Relaxed structures: CoGa5

One point defect at a time was put into CoGa5: Co vacancy; Ga vacancy (9-fold site); B interstitial. The perfect cell has 24 atoms. Its lattice was held, and the atoms relaxed.

CoGa5 (I4/mcm), relaxed in r2SCAN:
{"group": "I4/mcm", "cell": {"a": 6.36, "c": 9.234}, "sites": [["Co", "4a", 0, 0, 0.25], ["Ga", "4c", 0, 0, 0], ["Ga", "16l", 0.1542, 0.3458, 0.3548]]}

CoGa5 (I4/mcm), relaxed in PBEsol:
{"group": "I4/mcm", "cell": {"a": 6.277, "c": 9.349}, "sites": [["Co", "4a", 0, 0, 0.25], ["Ga", "4c", 0, 0, 0], ["Ga", "16l", 0.1537, 0.3463, 0.356]]}

CoGa5 (I4/mcm), relaxed in r2SCAN+rVV10:
{"group": "I4/mcm", "cell": {"a": 6.318, "c": 9.233}, "sites": [["Co", "4a", 0, 0, 0.25], ["Ga", "4c", 0, 0, 0], ["Ga", "16l", 0.154, 0.346, 0.3551]]}

A neutral Co vacancy in CoGa5 (I4/mcm), 24-atom cell, relaxed in r2SCAN:
{"group": "P422", "cell": {"a": 6.36, "c": 9.234}, "sites": [["Co", "1b", 0, 0, 0.5], ["Co", "1c", 0.5, 0.5, 0], ["Co", "1d", 0.5, 0.5, 0.5], ["Ga", "2g", 0, 0, 0.2347], ["Ga", "2h", 0.5, 0.5, 0.2527], ["Ga", "8p", 0.1506, 0.3452, 0.3961], ["Ga", "8p", 0.1569, 0.349, 0.1077]]}

A neutral Co vacancy in CoGa5 (I4/mcm), 24-atom cell, relaxed in PBEsol:
{"group": "P422", "cell": {"a": 6.277, "c": 9.349}, "sites": [["Co", "1b", 0, 0, 0.5], ["Co", "1c", 0.5, 0.5, 0], ["Co", "1d", 0.5, 0.5, 0.5], ["Ga", "2g", 0, 0, 0.2372], ["Ga", "2h", 0.5, 0.5, 0.2529], ["Ga", "8p", 0.1505, 0.3458, 0.395], ["Ga", "8p", 0.1562, 0.3489, 0.1085]]}

A neutral Co vacancy in CoGa5 (I4/mcm), 24-atom cell, relaxed in r2SCAN+rVV10:
{"group": "P422", "cell": {"a": 6.318, "c": 9.233}, "sites": [["Co", "1b", 0, 0, 0.5], ["Co", "1c", 0.5, 0.5, 0], ["Co", "1d", 0.5, 0.5, 0.5], ["Ga", "2g", 0, 0, 0.2351], ["Ga", "2h", 0.5, 0.5, 0.2527], ["Ga", "8p", 0.1505, 0.3454, 0.3957], ["Ga", "8p", 0.1565, 0.3488, 0.1079]]}

A neutral Ga vacancy (9-fold site) in CoGa5 (I4/mcm), 24-atom cell, relaxed in r2SCAN:
23
Lattice="-6.3598 0 0 0 -6.3598 0 0 0 9.2343" pbc="T T T"
Ga -3.298 -3.156 0.059
Ga -6.336 -0.118 0.059
Ga -1.009 -4.189 1.322
Ga -4.132 -5.406 1.425
Ga -2.226 -0.952 1.425
Co -0.06 -6.246 2.351
Co -3.066 -3.24 2.351
Ga -4.743 -1.563 2.351
Ga -5.355 -4.081 3.278
Ga -0.901 -2.175 3.278
Ga -2.117 -5.297 3.38
Ga -6.188 -6.331 4.643
Ga -3.151 -3.008 4.643
Ga -2.188 -5.368 6.002
Ga -5.316 -4.137 5.963
Ga -0.957 -2.136 5.963
Ga -4.072 -0.892 6.055
Co -6.344 -6.322 6.968
Co -3.142 -3.164 6.968
Ga -0.939 -4.119 7.934
Ga -5.414 -2.235 7.883
Ga -4.171 -5.349 7.973
Ga -2.169 -0.991 7.973

A neutral Ga vacancy (9-fold site) in CoGa5 (I4/mcm), 24-atom cell, relaxed in PBEsol:
23
Lattice="-6.277 0 0 0 -6.277 0 0 0 9.3487" pbc="T T T"
Ga -3.269 -3.087 0.061
Ga -6.225 -0.131 0.061
Ga -1.008 -4.147 1.311
Ga -4.072 -5.321 1.428
Ga -2.182 -0.934 1.428
Co -0.063 -6.16 2.38
Co -3.021 -3.202 2.38
Ga -4.683 -1.545 2.377
Ga -5.29 -4.042 3.334
Ga -0.904 -2.151 3.334
Ga -2.075 -5.213 3.449
Ga -3.139 -2.954 4.699
Ga -6.093 0 4.699
Ga -5.257 -4.082 6.039
Ga -0.944 -2.118 6.039
Ga -2.14 -5.279 6.053
Ga -4.018 -0.879 6.114
Co -6.27 -6.232 7.055
Co -3.094 -3.131 7.055
Ga -5.346 -2.207 7.996
Ga -4.106 -5.281 8.071
Ga -0.946 -4.085 8.055
Ga -2.143 -0.968 8.071

A neutral Ga vacancy (9-fold site) in CoGa5 (I4/mcm), 24-atom cell, relaxed in r2SCAN+rVV10:
{"group": "C2/m", "cell": {"a": 8.934, "b": 8.934, "c": 9.233, "beta": 90.0}, "sites": [["Co", "4g", 0, 0.2358, 0], ["Co", "4h", 0, 0.248, 0.5], ["Ga", "2b", 0, 0.5, 0], ["Ga", "4i", 0.0877, 0, 0.1118], ["Ga", "4i", 0.0976, 0, 0.3946], ["Ga", "4i", 0.1052, 0.5, 0.6001], ["Ga", "8j", 0.0118, 0.2617, 0.7518], ["Ga", "8j", 0.246, 0.3499, 0.101], ["Ga", "8j", 0.2472, 0.3432, 0.3914]]}

A neutral B interstitial in CoGa5 (I4/mcm), 24-atom cell, relaxed in r2SCAN:
{"group": "Amm2", "cell": {"a": 9.234, "b": 8.994, "c": 8.994}, "sites": [["B", "2a", 0, 0, 0.4934], ["Co", "8f", 0.2493, 0.25, 0.7444], ["Ga", "4c", 0.1451, 0, 0.1542], ["Ga", "4c", 0.1451, 0, 0.8349], ["Ga", "4c", 0.3622, 0, 0.6503], ["Ga", "4c", 0.3622, 0, 0.3385], ["Ga", "4d", 0, 0.25, 0.7444], ["Ga", "4e", 0.5, 0.2499, 0.7445], ["Ga", "8f", 0.1683, 0.1553, 0.4945], ["Ga", "8f", 0.3576, 0.1452, 0.9945]]}

A neutral B interstitial in CoGa5 (I4/mcm), 24-atom cell, relaxed in PBEsol:
{"group": "Amm2", "cell": {"a": 9.349, "b": 8.877, "c": 8.877}, "sites": [["B", "2a", 0, 0, 0.4897], ["Co", "8f", 0.2495, 0.2498, 0.7445], ["Ga", "4c", 0.1446, 0, 0.1529], ["Ga", "4c", 0.1446, 0, 0.8371], ["Ga", "4c", 0.3619, 0, 0.6506], ["Ga", "4c", 0.362, 0, 0.3384], ["Ga", "4d", 0, 0.2498, 0.2447], ["Ga", "4e", 0.5, 0.25, 0.7444], ["Ga", "8f", 0.1658, 0.158, 0.4947], ["Ga", "8f", 0.3595, 0.1456, 0.9945]]}

A neutral B interstitial in CoGa5 (I4/mcm), 24-atom cell, relaxed in r2SCAN+rVV10:
{"group": "Amm2", "cell": {"a": 9.233, "b": 8.934, "c": 8.934}, "sites": [["B", "2a", 0, 0, 0.4941], ["Co", "8f", 0.2494, 0.25, 0.7444], ["Ga", "4c", 0.145, 0, 0.1533], ["Ga", "4c", 0.145, 0, 0.8356], ["Ga", "4c", 0.3622, 0, 0.3385], ["Ga", "4c", 0.3622, 0, 0.6503], ["Ga", "4d", 0, 0.25, 0.2444], ["Ga", "4e", 0.5, 0.25, 0.7445], ["Ga", "8f", 0.1679, 0.156, 0.4945], ["Ga", "8f", 0.3583, 0.1453, 0.9945]]}
